Relaxed point defects in BaHfSeS2 (Pnma)

Each is one defect in a periodic cell, named by the atoms that it adds and removes. Nearby atoms may have rearranged, and its site needn't be the most stable one. Unless it was free, the lattice is the bulk crystal's, which may come from another functional.

S in place of one Ba atom (Ba11Hf12S25Se12, charge +2), loosely relaxed in r2SCAN:
60
Lattice="7.0055 0 -6.974 0 -10.5121 0 -7.0055 0 -13.948" pbc="T T T"
S -2.043 -5.142 -18.824
S -2.045 -0.151 -18.832
Se 0.263 -7.907 -17.945
Hf 0.082 -5.367 -17.493
Hf 0.067 -0.016 -17.481
Ba -3.421 -7.908 -17.416
Se -0.279 -2.64 -16.989
S 2.059 -10.506 -16.012
S -4.893 -10.414 -15.987
S -4.885 -5.389 -15.998
S 2.064 -5.299 -16.022
S -1.385 -9.589 -15.365
S -1.405 -6.21 -15.358
S -0.498 -7.895 -14.505
Se -3.194 -2.639 -14.348
Hf -3.566 -10.443 -13.878
Hf -3.56 -5.253 -13.891
Hf 3.474 -5.293 -13.936
Hf 3.471 -0.007 -13.94
Se 3.401 -7.899 -13.805
Ba 0.017 -2.637 -13.735
Se -3.822 -7.889 -13.524
S -5.546 -4.868 -12.508
S -5.538 -0.411 -12.496
S 1.532 -5.041 -12.421
S 1.527 -0.227 -12.419
S -2.014 -5.127 -11.958
S -2.021 -0.165 -11.949
Se 0.02 -7.891 -10.778
Ba -3.708 -2.653 -10.61
Ba 3.35 -2.644 -10.596
Hf -0.008 -10.495 -10.454
Ba 3.591 -7.908 -10.475
Hf -0.011 -5.288 -10.446
Ba -3.346 -7.904 -10.237
Se -0.083 -2.64 -10.171
S 2.055 -10.327 -9
S 2.063 -5.468 -9.007
S 5.582 -10.425 -8.386
S -1.45 -10.296 -8.416
S -1.447 -5.48 -8.41
S 5.593 -5.344 -8.369
Se -3.449 -2.644 -7.218
Se 3.392 -2.641 -7.218
Ba 0.178 -7.893 -7.028
Hf 3.497 -5.275 -6.971
Hf 3.49 -0.013 -6.971
Ba 6.713 -2.634 -6.91
Se 3.566 -7.896 -6.798
Ba -0.141 -2.624 -6.81
S 1.472 -5.133 -5.507
S 1.483 -0.127 -5.491
S -2.029 -5.15 -4.929
S -2.021 -0.142 -4.942
Se 0.017 -7.897 -3.661
Ba 3.261 -2.642 -3.676
Hf -0.009 -5.264 -3.477
Hf -0.007 -0.023 -3.47
Se -0.061 -2.645 -3.279
Ba 0.016 -7.885 -0.223

S in place of one Ba atom (Ba11Hf12S25Se12, charge -2), loosely relaxed in r2SCAN:
60
Lattice="7.0055 0 -6.974 0 -10.5121 0 -7.0055 0 -13.948" pbc="T T T"
Ba -0.202 -2.64 -20.718
S -2.091 -0.064 -18.758
Se 0.294 -7.759 -18.139
Hf 0.03 -5.23 -17.381
Ba -3.157 -7.751 -17.3
Hf -0.041 -10.285 -17.244
Se -0.083 -2.59 -17.188
S 2.18 -10.452 -16.073
S -4.907 -10.21 -15.984
S -4.946 -5.466 -15.993
S 2.082 -5.349 -15.987
S -0.751 -8.823 -15.42
S -1.453 -5.513 -15.43
S -1.414 -0.245 -15.117
Se -3.498 -2.62 -14.282
Hf 3.423 -10.505 -13.922
Hf -3.485 -5.326 -13.916
Hf 3.49 -5.302 -13.926
Ba -0.1 -2.902 -13.829
Hf -3.68 -0.029 -13.786
Se -3.522 -7.897 -13.593
Se 3.412 -7.913 -13.639
S -5.494 -4.927 -12.509
S -5.654 -0.218 -12.451
S 1.572 -5.021 -12.362
S 1.455 -0.419 -12.433
S -2.018 -5.034 -11.91
S -2.151 -0.154 -11.799
Se 0.064 -7.908 -10.822
Ba -3.75 -2.661 -10.59
Ba 3.207 -2.617 -10.623
Hf -0.052 -10.507 -10.462
Hf -0.001 -5.32 -10.455
Ba 3.65 -7.86 -10.376
Ba -3.324 -7.868 -10.255
Se -0.11 -2.658 -10.071
S 2.063 -10.28 -8.979
S 2.063 -5.446 -8.98
S -1.43 -10.31 -8.35
S 5.588 -10.274 -8.369
S -1.445 -5.545 -8.385
S 5.564 -5.433 -8.416
Se -3.48 -2.655 -7.29
Se 3.52 -2.583 -7.285
Ba 0.215 -7.914 -7.16
Hf 3.52 -5.22 -6.962
Hf 3.519 -10.467 -6.935
Ba -0.253 -2.591 -6.811
Se 3.521 -7.85 -6.654
S 1.461 -4.979 -5.527
S 1.462 -0.23 -5.495
S -2.025 -5.004 -4.917
S 4.956 -5.02 -4.944
S -2.047 -0.222 -4.894
Se -0.002 -7.857 -3.867
Ba 3.355 -2.585 -3.599
Hf 0.005 -10.49 -3.467
Hf 0.015 -5.218 -3.496
Se 0.01 -2.604 -3.104
Ba 0.285 -7.826 -0.336

S in place of one Ba atom (Ba11Hf12S25Se12, charge +1, atomic moments summing to 0.6 μB), loosely relaxed in r2SCAN:
60
Lattice="7.0055 0 -6.974 0 -10.5121 0 -7.0055 0 -13.948" pbc="T T T"
S -2.053 -5.112 -18.825
S -2.046 -0.18 -18.843
Se 0.243 -7.906 -17.989
Hf 0.078 -5.372 -17.495
Hf 0.067 -0.016 -17.476
Ba -3.403 -7.911 -17.436
Se -0.259 -2.634 -16.96
S 2.061 -10.471 -16.017
S -4.897 -10.391 -15.988
S -4.887 -5.418 -16.005
S 2.071 -5.331 -16.036
S -1.394 -9.584 -15.373
S -1.415 -6.211 -15.368
S -0.492 -7.893 -14.516
Se -3.227 -2.646 -14.373
Hf -3.568 -10.428 -13.873
Hf -3.558 -5.257 -13.89
Hf 3.469 -5.298 -13.942
Hf 3.472 -0.004 -13.942
Se 3.436 -7.897 -13.757
Ba -0.029 -2.627 -13.701
Se -3.825 -7.886 -13.476
S -5.55 -4.864 -12.511
S -5.539 -0.42 -12.496
S 1.527 -5.022 -12.429
S 1.536 -0.241 -12.41
S -2.016 -5.097 -11.954
S -2.013 -0.2 -11.958
Se 0.025 -7.893 -10.776
Ba -3.718 -2.649 -10.59
Ba 3.319 -2.648 -10.595
Hf -0.009 -10.502 -10.451
Ba 3.59 -7.915 -10.467
Hf -0.006 -5.283 -10.45
Ba -3.345 -7.906 -10.224
Se -0.064 -2.641 -10.129
S 2.052 -10.31 -8.992
S 2.071 -5.489 -9.013
S 5.581 -10.421 -8.392
S -1.446 -10.287 -8.415
S -1.441 -5.494 -8.409
S 5.597 -5.351 -8.371
Se -3.453 -2.643 -7.244
Se 3.383 -2.637 -7.235
Ba 0.195 -7.899 -7.051
Hf 3.499 -5.272 -6.974
Hf 3.493 -0.012 -6.97
Ba 6.688 -2.631 -6.888
Se 3.588 -7.892 -6.785
Ba -0.157 -2.623 -6.804
S 1.465 -5.132 -5.517
S 1.482 -0.134 -5.492
S -2.036 -5.126 -4.925
S -2.018 -0.171 -4.941
Se -0.007 -7.892 -3.705
Ba 3.282 -2.64 -3.667
Hf -0.006 -5.261 -3.479
Hf -0.004 -0.02 -3.473
Se -0.031 -2.644 -3.25
Ba 0.051 -7.891 -0.259

S in place of one Ba atom (Ba11Hf12S25Se12, charge -1, atomic moments summing to 0.7 μB), loosely relaxed in r2SCAN:
60
Lattice="7.0055 0 -6.974 0 -10.5121 0 -7.0055 0 -13.948" pbc="T T T"
S -2.053 -5.004 -18.869
S -2.075 -0.1 -18.75
Se 0.181 -7.767 -18.021
Hf 0.019 -5.166 -17.36
Hf 0.06 -10.4 -17.304
Ba -3.237 -7.77 -17.295
Se -0.064 -2.573 -17.156
S 2.223 -10.465 -16.119
S -4.92 -10.241 -15.974
S -4.953 -5.436 -15.98
S 2.08 -5.353 -16.004
S -0.608 -8.783 -15.447
S -1.448 -5.479 -15.412
S -1.437 -0.114 -15.175
Se -3.459 -2.605 -14.251
Hf 3.447 -10.507 -13.917
Hf -3.465 -5.312 -13.93
Hf 3.486 -5.307 -13.928
Hf -3.686 -10.511 -13.785
Ba -0.084 -2.843 -13.787
Se 3.375 -7.914 -13.678
Se -3.521 -7.902 -13.62
S -5.528 -5.003 -12.506
S -5.69 -0.223 -12.497
S 1.563 -5.004 -12.371
S 1.467 -0.388 -12.445
S -2.025 -5.064 -11.91
S -2.134 -0.148 -11.832
Se 0.081 -7.9 -10.829
Ba -3.674 -2.679 -10.578
Ba 3.221 -2.621 -10.613
Hf -0.029 -10.494 -10.456
Ba 3.625 -7.866 -10.398
Hf 0.008 -5.314 -10.45
Ba -3.248 -7.85 -10.252
Se -0.115 -2.651 -10.097
S 2.067 -10.29 -8.976
S 2.062 -5.451 -8.972
S -1.422 -10.294 -8.364
S 5.585 -10.315 -8.358
S -1.445 -5.544 -8.387
S 5.558 -5.419 -8.401
Se -3.473 -2.651 -7.288
Se 3.479 -2.594 -7.27
Ba 0.227 -7.912 -7.136
Hf 3.507 -5.235 -6.951
Hf 3.518 -10.484 -6.921
Ba 6.752 -2.674 -6.802
Ba -0.228 -2.597 -6.829
Se 3.549 -7.857 -6.648
S 1.452 -5.005 -5.515
S 1.458 -0.217 -5.483
S -2.039 -5.032 -4.918
S -2.052 -0.204 -4.901
Se -0.003 -7.86 -3.827
Ba 3.29 -2.599 -3.614
Hf -0.012 -10.495 -3.462
Hf -0.008 -5.226 -3.491
Se -0.029 -2.61 -3.126
Ba 0.234 -7.838 -0.336

S in place of one Hf atom (Ba12Hf11S25Se12, charge -2), relaxed in r2SCAN:
60
Lattice="7.0055 0 -6.974 0 -10.5121 0 -7.0055 0 -13.948" pbc="T T T"
Se 0.109 -7.898 -17.584
Ba -3.4 -7.645 -17.299
Hf -0.098 -5.072 -17.3
S -1.097 -9.775 -16.985
Se -0.124 -2.607 -17.048
S -4.782 -10.294 -16.137
S 2.082 -5.493 -15.981
S 2.165 -10.225 -15.946
S -4.987 -5.373 -15.928
S -1.471 -5.525 -15.282
S -1.239 -10.247 -14.966
Se -3.558 -2.66 -14.3
Ba 0.455 -7.806 -14.134
Ba -6.857 -8.022 -13.914
Hf -3.671 -0.042 -13.909
Hf -3.556 -5.282 -13.835
Ba -0.248 -2.665 -13.785
Se -3.532 -7.88 -13.663
S 1.48 -5.024 -12.522
S 1.546 -0.289 -12.503
S -5.549 -0.208 -12.525
S -5.635 -5.176 -12.412
S -2.001 -0.294 -11.976
S -2.113 -4.95 -11.823
Se -0.027 -7.9 -10.913
Ba 3.323 -2.533 -10.768
Ba -3.921 -2.428 -10.611
Hf 0.027 -5.29 -10.481
Hf 0.037 -0.034 -10.521
Ba -3.281 -7.939 -10.36
Ba 3.866 -7.934 -10.32
Se 0.062 -2.671 -10.134
S 2.076 -10.234 -9.113
S 2.05 -5.664 -9.032
S -1.356 -10.321 -8.469
S 5.576 -10.219 -8.549
S 5.584 -5.614 -8.402
S -1.375 -5.525 -8.395
Se 3.4 -2.732 -7.557
Se -3.443 -2.649 -7.349
Ba 0.289 -7.967 -7.18
Hf -3.484 -10.499 -7.09
Hf -3.447 -5.261 -7.01
Hf 3.503 -5.295 -7.013
Hf 3.522 -0.095 -7.031
Ba -0.18 -2.648 -6.877
Ba 6.803 -2.661 -6.781
Se 3.564 -7.952 -6.593
Se -3.312 -7.874 -6.592
S 1.472 -0.309 -5.595
S 1.475 -5.018 -5.531
S 4.989 -0.621 -5.292
S -1.934 -0.199 -5.004
S -2.039 -5.014 -4.908
S 4.924 -5.014 -4.942
Se 0.169 -7.87 -3.882
Ba 3.256 -2.631 -3.658
Hf 0.01 -5.252 -3.468
Hf 0.047 -0.009 -3.539
Se -0.058 -2.63 -3.123

S in place of one Hf atom (Ba12Hf11S25Se12, charge -4), loosely relaxed in r2SCAN:
60
Lattice="7.0055 0 -6.974 0 -10.5121 0 -7.0055 0 -13.948" pbc="T T T"
Ba -0.13 -2.432 -20.689
Se 0.011 -7.831 -17.637
Hf -0.006 -5.241 -17.507
Ba -3.283 -7.798 -17.364
Se -0.075 -2.671 -17.201
S -2.062 -10.434 -16.174
S 2.128 -5.455 -16.007
S 2.117 -10.209 -15.89
S -1.41 -5.477 -15.388
S -0.898 -0.011 -14.519
Se -3.452 -2.64 -14.321
Ba 0.395 -7.763 -14.248
Hf -3.361 -10.507 -14.006
Hf -3.484 -5.231 -13.987
Ba -0.084 -2.926 -13.958
Ba -6.814 -8.21 -13.83
Se -3.352 -7.855 -13.768
Se 3.681 -7.884 -13.565
S -5.568 -5.084 -12.608
S -5.339 -0.202 -12.552
S 1.526 -5.123 -12.49
S 1.484 -0.357 -12.459
S -2.08 -4.95 -11.883
S -2.155 -0.174 -11.687
Se -0.102 -7.9 -10.894
Ba 3.263 -2.548 -10.709
Ba -3.925 -2.444 -10.659
Ba -3.492 -7.984 -10.512
Hf -0.011 -5.333 -10.499
Hf -0.049 -0.072 -10.462
Ba 3.856 -7.882 -10.316
Se 0.017 -2.689 -10.12
S 2.029 -10.167 -9.101
S 2.081 -5.561 -9.083
S 5.452 -10.157 -8.623
S 5.646 -5.636 -8.417
S -1.356 -5.492 -8.381
S -1.343 -10.383 -8.339
Se 3.517 -2.65 -7.496
Se -3.508 -2.664 -7.361
Ba 0.273 -7.949 -7.256
Hf -3.428 -5.287 -7.016
Hf 3.536 -5.257 -7.035
Hf -3.534 -0.004 -7.04
Hf 3.514 -0.029 -7.025
Ba -0.252 -2.614 -6.83
Se 3.489 -7.872 -6.661
S 1.462 -4.972 -5.608
S 1.485 -0.306 -5.57
S 5.069 -0.225 -5.287
S 4.905 -4.99 -4.978
S -1.993 -0.265 -4.976
S -2.024 -4.939 -4.925
Se 0.107 -7.839 -4.014
Ba 3.446 -2.464 -3.655
Hf 0.036 -10.489 -3.525
Hf 0.066 -5.242 -3.498
Se 0.033 -2.619 -3.105
S 2.148 -5.397 -2.141
S 1.893 -10.167 -2.012

S in place of one Hf atom (Ba12Hf11S25Se12, charge -1, atomic moments summing to 0.7 μB), relaxed in r2SCAN:
60
Lattice="7.0055 0 -6.974 0 -10.5121 0 -7.0055 0 -13.948" pbc="T T T"
Ba -0.104 -2.766 -20.717
S -2.047 -4.991 -18.872
Se 0.082 -7.971 -17.695
Ba -3.552 -7.463 -17.29
Hf -0.065 -5.082 -17.279
S -1.347 -9.654 -17.176
Se -0.007 -2.626 -17.074
S 2.141 -10.194 -15.962
S 2.048 -5.592 -15.944
S -5.082 -5.312 -15.814
S -1.261 -10.366 -15.263
S -1.48 -5.54 -15.304
Se -3.524 -2.659 -14.256
Ba 0.386 -7.903 -14.133
Ba -6.776 -7.995 -14.04
Hf -3.662 -0.021 -13.937
Hf -3.535 -5.268 -13.804
Ba -0.187 -2.706 -13.803
Se -3.407 -7.896 -13.715
Se 3.677 -7.888 -13.551
S -5.531 -0.218 -12.57
S 1.476 -5.062 -12.494
S 1.544 -0.294 -12.513
S -5.593 -5.314 -12.368
S -1.923 -0.246 -12.086
S -2.098 -4.96 -11.805
Se 0.034 -7.888 -10.879
Ba 3.342 -2.517 -10.718
Ba -3.806 -2.363 -10.608
Hf 0.052 -0.016 -10.531
Ba -3.248 -7.93 -10.378
Hf 0.032 -5.272 -10.45
Ba 3.809 -7.908 -10.31
Se 0.052 -2.655 -10.137
S 2.084 -10.263 -9.078
S 2.044 -5.6 -8.965
S -1.396 -10.345 -8.521
S 5.554 -10.204 -8.544
S 5.548 -5.617 -8.389
S -1.393 -5.536 -8.382
Se 3.496 -2.694 -7.461
Se -3.487 -2.662 -7.345
Ba 0.254 -7.997 -7.163
Hf -3.498 -10.5 -7.107
Hf -3.474 -5.283 -6.998
Hf 3.51 -5.277 -6.965
Hf 3.526 -0.042 -7.019
Ba -0.199 -2.657 -6.858
Se 3.576 -7.959 -6.535
S 1.49 -0.313 -5.576
S 1.502 -5.013 -5.453
S 5.044 -0.729 -5.25
S -1.926 -0.199 -5.033
S -2.056 -4.997 -4.897
Se 0.119 -7.84 -3.862
Ba 3.228 -2.654 -3.605
Hf 0.027 -10.493 -3.54
Hf -0.048 -5.206 -3.451
Se -0.085 -2.603 -3.097
S 2.204 -10.251 -2.195

S in place of one Hf atom (Ba12Hf11S25Se12, charge -3, atomic moments summing to 0.7 μB), loosely relaxed in r2SCAN:
60
Lattice="7.0055 0 -6.974 0 -10.5121 0 -7.0055 0 -13.948" pbc="T T T"
Ba -0.179 -2.526 -20.678
Se 0.017 -7.843 -17.63
Hf 0.003 -5.253 -17.478
Ba -3.28 -7.758 -17.374
Se -0.065 -2.684 -17.194
S -2.076 -10.448 -16.22
S -4.875 -5.395 -16.059
S 2.128 -5.446 -15.995
S 2.1 -10.213 -15.915
S -1.424 -5.481 -15.384
S -0.872 0.001 -14.644
Se -3.445 -2.642 -14.319
Ba 0.412 -7.739 -14.228
Hf -3.487 -5.255 -13.966
Ba -0.095 -2.929 -13.935
Hf -3.498 -0.031 -13.938
Ba -6.815 -8.118 -13.836
Se -3.348 -7.887 -13.756
Se 3.688 -7.881 -13.573
S -5.553 -5.103 -12.584
S 1.538 -5.11 -12.483
S 1.465 -0.323 -12.513
S -5.411 -0.224 -12.547
S -2.072 -4.972 -11.882
S -2.111 -0.181 -11.79
Se -0.066 -7.891 -10.89
Ba 3.276 -2.55 -10.707
Ba -3.896 -2.469 -10.646
Ba -3.439 -7.937 -10.475
Hf 0.009 -5.301 -10.489
Hf 0.012 -0.034 -10.508
Ba 3.842 -7.88 -10.309
Se 0.01 -2.669 -10.15
S 2.045 -10.211 -9.1
S 2.085 -5.537 -9.072
S 5.49 -10.171 -8.577
S -1.376 -10.362 -8.415
S 5.636 -5.613 -8.412
S -1.354 -5.487 -8.384
Se 3.5 -2.654 -7.481
Se -3.495 -2.652 -7.35
Ba 0.256 -7.951 -7.24
Hf -3.503 -10.501 -7.078
Hf -3.418 -5.274 -7.008
Hf 3.531 -5.259 -7.02
Hf 3.515 -0.031 -6.994
Ba -0.227 -2.618 -6.856
Se 3.482 -7.884 -6.67
S 1.472 -4.965 -5.584
S 1.466 -0.295 -5.573
S 5.048 -0.256 -5.231
S 4.924 -4.999 -4.982
S -2.009 -0.234 -4.975
S -2.015 -4.937 -4.924
Se 0.101 -7.845 -3.988
Ba 3.408 -2.528 -3.658
Hf 0.011 -10.502 -3.524
Hf 0.058 -5.248 -3.491
Se 0.018 -2.618 -3.097
S 1.943 -10.155 -2.04

Se in place of one Ba atom (Ba11Hf12S24Se13, charge +2), loosely relaxed in r2SCAN:
60
Lattice="7.0055 0 -6.974 0 -10.5121 0 -7.0055 0 -13.948" pbc="T T T"
S -2.028 -5.114 -18.851
S -2.012 -0.182 -18.889
Se 0.217 -7.912 -17.858
Ba -3.322 -7.919 -17.452
Hf 0.083 -5.319 -17.482
Hf 0.056 -0.009 -17.454
Se -0.197 -2.659 -17.089
S 2.012 -10.494 -15.969
S -4.894 -5.558 -15.955
S 2.045 -5.29 -16.011
S -4.934 -10.234 -15.922
S -1.471 -9.919 -15.408
S -1.421 -5.958 -15.328
Se -3.285 -2.651 -14.602
Se -0.91 -7.904 -14.039
Hf 3.478 -10.493 -13.917
Hf 3.465 -5.298 -13.911
Hf -3.543 -5.109 -13.927
Hf -3.546 -0.177 -13.933
Ba -0.003 -2.589 -13.77
Se 3.201 -7.887 -13.682
Se -3.215 -7.909 -13.398
S -5.538 -5.037 -12.559
S -5.495 -0.311 -12.508
S 1.553 -4.894 -12.392
S 1.583 -0.316 -12.35
S -2.009 -4.854 -12.009
S -1.977 -0.399 -12.029
Se -0.154 -7.862 -11.257
Ba 3.326 -2.647 -10.654
Ba 3.653 -7.917 -10.467
Hf -0.034 -5.235 -10.474
Ba -3.677 -2.617 -10.463
Hf -0.029 -0.017 -10.474
Ba -3.376 -7.896 -10.038
Se -0.031 -2.627 -9.994
S 1.951 -10.137 -8.955
S 1.993 -5.632 -8.998
S -1.514 -10.133 -8.493
S -1.495 -5.614 -8.476
S 5.55 -10.399 -8.418
S 5.588 -5.363 -8.38
Se 3.367 -2.633 -7.337
Se -3.376 -2.63 -7.241
Hf 3.476 -10.505 -7.01
Ba 0.203 -7.886 -7.009
Hf 3.48 -5.287 -7.018
Ba 6.677 -2.627 -6.85
Ba -0.151 -2.608 -6.769
Se 3.63 -7.889 -6.741
S 1.501 -5.088 -5.492
S 1.528 -0.161 -5.45
S -1.989 -5.135 -4.952
S -1.966 -0.152 -4.974
Ba 3.268 -2.638 -3.851
Se 0.014 -7.887 -3.702
Hf 0.011 -5.261 -3.473
Hf 0.008 -0.007 -3.466
Se 0.022 -2.642 -3.179
Ba 0.066 -7.895 -0.227

Se in place of one Ba atom (Ba11Hf12S24Se13, charge -2), loosely relaxed in r2SCAN:
60
Lattice="7.0055 0 -6.974 0 -10.5121 0 -7.0055 0 -13.948" pbc="T T T"
Se 0.179 -7.852 -17.779
Hf 0.032 -10.463 -17.392
Hf 0.022 -5.228 -17.408
Ba -3.099 -7.868 -17.178
Se -0.26 -2.584 -17.216
S 2.069 -5.063 -16.157
S 2.107 -10.499 -16.072
S -1.444 -10.205 -15.403
S -1.451 -5.514 -15.392
Se 1.979 -7.546 -14.403
Se -3.56 -2.614 -14.336
Ba -6.781 -7.887 -14.083
Hf -3.486 -10.46 -14.005
Hf 3.365 -5.408 -13.961
Hf -3.515 -5.281 -14.007
Hf 3.443 -0.205 -13.958
Ba -0.246 -2.651 -13.923
Se -3.571 -7.875 -13.586
Se 3.862 -8.143 -13.104
S -5.618 -4.989 -12.576
S -5.571 -0.23 -12.525
S 1.486 -4.773 -12.372
S 1.493 -0.455 -12.442
S -2.058 -0.205 -11.959
S -2.112 -5.013 -11.933
Se 0.11 -7.874 -10.9
Ba -3.786 -2.561 -10.741
Ba 3.138 -2.659 -10.577
Hf -0.058 -10.486 -10.494
Hf -0.081 -5.289 -10.508
Ba -3.337 -7.873 -10.328
Se -0.227 -2.629 -10.055
Ba 3.628 -7.809 -9.968
S 1.993 -10.308 -8.969
S 1.932 -5.423 -8.919
S -1.52 -10.213 -8.466
S -1.593 -5.711 -8.451
S 5.492 -10.233 -8.436
S 5.49 -5.53 -8.392
Se -3.441 -2.717 -7.414
Se 3.48 -2.617 -7.283
Ba 0.229 -7.917 -7.198
Hf 3.473 -10.503 -6.925
Hf 3.453 -5.233 -6.909
Ba -0.255 -2.663 -6.801
Ba 6.747 -2.591 -6.768
Se 3.443 -7.876 -6.546
S 1.401 -4.999 -5.495
S 1.431 -0.285 -5.501
S -1.997 -0.492 -4.973
S 4.896 -5.07 -4.916
S -2.098 -4.965 -4.94
S 4.934 -0.119 -4.937
Se -0.162 -7.906 -3.916
Ba 3.281 -2.597 -3.658
Hf -0.093 -5.269 -3.496
Hf -0.061 -0.023 -3.496
Se 0.024 -2.658 -3.029
S 2.015 -10.196 -2.065
S 2 -5.596 -2.071

Se in place of one Ba atom (Ba11Hf12S24Se13, charge +1, atomic moments summing to 0.7 μB), loosely relaxed in r2SCAN:
60
Lattice="7.0055 0 -6.974 0 -10.5121 0 -7.0055 0 -13.948" pbc="T T T"
Se 0.166 -7.9 -17.831
Hf 0.007 -10.51 -17.443
Hf -0.001 -5.309 -17.423
Ba -3.183 -7.911 -17.345
Se -0.16 -2.656 -17.239
S 2.025 -10.496 -16
S 2.031 -5.267 -15.995
S -4.954 -10.148 -15.925
S -4.925 -5.636 -15.942
S -1.471 -10.236 -15.466
S -1.437 -5.619 -15.404
Se -3.516 -2.658 -14.534
Hf -3.514 -5.163 -13.956
Hf -3.491 -0.148 -13.986
Hf 3.444 -10.494 -13.939
Hf 3.429 -5.278 -13.911
Ba -0.122 -2.61 -13.932
Se 3.161 -7.876 -13.643
Se -0.686 -7.925 -13.528
Se -3.076 -7.905 -13.386
S -5.505 -5.108 -12.535
S -5.479 -0.243 -12.518
S 1.534 -4.809 -12.374
S 1.544 -0.389 -12.378
S -1.997 -4.812 -11.979
S -1.971 -0.465 -12.012
Se -0.154 -7.861 -11.227
Ba 3.338 -2.61 -10.683
Ba -3.778 -2.625 -10.545
Hf -0.054 -0.109 -10.469
Ba 3.763 -7.911 -10.429
Hf -0.066 -5.135 -10.449
Ba -3.478 -7.867 -10.051
Se 0.01 -2.625 -9.857
S 1.942 -10.088 -8.996
S 1.964 -5.703 -9.011
S 5.505 -10.359 -8.503
S -1.533 -10.065 -8.524
S -1.506 -5.655 -8.469
S 5.556 -5.436 -8.434
Se 3.388 -2.643 -7.386
Se -3.359 -2.62 -7.3
Hf 3.478 -10.505 -7.039
Ba 0.227 -7.897 -7.01
Hf 3.477 -5.295 -7.038
Ba 6.75 -2.654 -6.821
Se 3.595 -7.898 -6.663
Ba -0.184 -2.638 -6.668
S 1.501 -5.065 -5.502
S 1.525 -0.218 -5.48
S -1.986 -5.096 -4.966
S 4.974 -5.095 -4.982
S -1.955 -0.16 -5.017
S 5.008 -0.188 -5.037
Se 0.052 -7.887 -3.775
Ba 3.343 -2.62 -3.823
Hf 0.034 -10.507 -3.489
Hf 0.031 -5.272 -3.482
Se 0.064 -2.643 -3.137
Ba 0.093 -7.925 -0.191

Se in place of one Ba atom (Ba11Hf12S24Se13, charge -1, atomic moments summing to 0.7 μB), loosely relaxed in r2SCAN:
60
Lattice="7.0055 0 -6.974 0 -10.5121 0 -7.0055 0 -13.948" pbc="T T T"
Se 0.128 -7.889 -17.827
Hf 0.005 -10.481 -17.418
Hf -0.002 -5.265 -17.427
Ba -3.145 -7.889 -17.17
Se -0.126 -2.639 -17.126
S 2.176 -5.309 -16.182
S 2.095 -10.424 -16.045
S -1.459 -10.255 -15.421
S -1.363 -5.577 -15.335
Se -3.578 -2.638 -14.327
Ba -6.782 -7.914 -14.115
Hf -3.479 -10.481 -13.982
Se 1.165 -7.33 -13.994
Hf -3.496 -5.282 -13.984
Hf 3.439 -0.268 -14.009
Hf 3.142 -5.38 -13.875
Ba -0.321 -2.577 -13.855
Se 3.33 -8.05 -13.563
Se -3.56 -7.894 -13.597
S -5.587 -5.03 -12.555
S -5.555 -0.269 -12.512
S 1.525 -0.444 -12.428
S 1.51 -4.537 -12.253
S -2.067 -5.003 -11.921
S -2.041 -0.237 -11.941
Se 0.134 -7.841 -11.014
Ba -3.793 -2.601 -10.717
Ba 3.271 -2.585 -10.583
Hf -0.025 -10.499 -10.478
Hf -0.137 -5.242 -10.358
Ba -3.29 -7.92 -10.341
Ba 3.722 -7.876 -10.21
Se -0.166 -2.595 -9.949
S 2.019 -10.246 -8.978
S 2.005 -5.518 -8.944
S 5.516 -10.293 -8.465
S -1.499 -10.103 -8.442
S -1.546 -5.702 -8.387
S 5.545 -5.501 -8.398
Se -3.385 -2.753 -7.422
Se 3.463 -2.63 -7.31
Ba 0.351 -7.886 -7.13
Hf 3.506 -10.51 -6.956
Hf 3.487 -5.256 -6.954
Ba -0.204 -2.66 -6.763
Ba 6.782 -2.633 -6.814
Se 3.576 -7.89 -6.56
S 1.433 -5.036 -5.514
S 1.457 -0.257 -5.521
S -2.117 -5.137 -4.951
S -2.029 -0.2 -5.012
S 4.964 -0.218 -4.956
S 4.919 -5.052 -4.896
Se 0.02 -7.89 -3.852
Ba 3.281 -2.609 -3.633
Hf -0.014 -10.508 -3.511
Hf -0.067 -5.277 -3.519
Se -0.086 -2.646 -3.163
S 2.03 -10.287 -2.065
S 2.062 -5.489 -2.082

Se in place of one Hf atom (Ba12Hf11S24Se13, charge -2), loosely relaxed in r2SCAN:
60
Lattice="7.0055 0 -6.974 0 -10.5121 0 -7.0055 0 -13.948" pbc="T T T"
Se 0.205 -7.816 -17.674
Ba -3.412 -7.599 -17.271
Hf -0.087 -5.08 -17.317
Se -1.084 -9.853 -17.183
Se -0.127 -2.619 -17.034
S -4.78 -10.288 -16.143
S 2.083 -5.473 -15.965
S 2.174 -10.229 -15.946
S -5.022 -5.355 -15.902
S -1.481 -5.531 -15.31
S -1.272 -10.326 -14.962
Se -3.55 -2.656 -14.295
Ba 0.409 -7.855 -14.17
Ba -6.798 -7.99 -13.967
Hf -3.656 -0.031 -13.917
Hf -3.55 -5.271 -13.827
Ba -0.24 -2.664 -13.783
Se -3.497 -7.871 -13.639
Se 3.671 -7.874 -13.566
S -5.556 -0.221 -12.564
S 1.488 -5.047 -12.51
S 1.542 -0.286 -12.493
S -5.604 -5.116 -12.42
S -2.033 -0.285 -11.927
S -2.096 -4.942 -11.827
Se -0.004 -7.901 -10.917
Ba 3.314 -2.535 -10.767
Ba -3.942 -2.439 -10.588
Hf 0.029 -5.292 -10.478
Hf 0.012 -0.041 -10.518
Ba -3.275 -7.929 -10.334
Ba 3.849 -7.931 -10.319
Se 0.072 -2.675 -10.113
S 2.082 -10.244 -9.101
S 2.043 -5.67 -9.013
S 5.589 -10.232 -8.52
S -1.341 -10.312 -8.44
S 5.571 -5.592 -8.401
S -1.379 -5.533 -8.396
Se 3.399 -2.722 -7.566
Se -3.424 -2.646 -7.328
Ba 0.286 -7.959 -7.168
Hf -3.489 -10.501 -7.083
Hf -3.455 -5.26 -7.014
Hf 3.497 -5.283 -7.005
Hf 3.507 -0.081 -7.044
Ba -0.175 -2.644 -6.869
Ba 6.812 -2.677 -6.793
Se 3.585 -7.953 -6.563
S 1.465 -0.29 -5.597
S 1.477 -5.034 -5.511
S 4.974 -0.696 -5.274
S -1.948 -0.177 -4.979
S -2.046 -5.018 -4.904
S 4.923 -5.019 -4.944
Se 0.156 -7.859 -3.873
Ba 3.243 -2.662 -3.641
Hf 0.044 -10.51 -3.531
Hf -0.015 -5.249 -3.469
Se -0.072 -2.625 -3.139
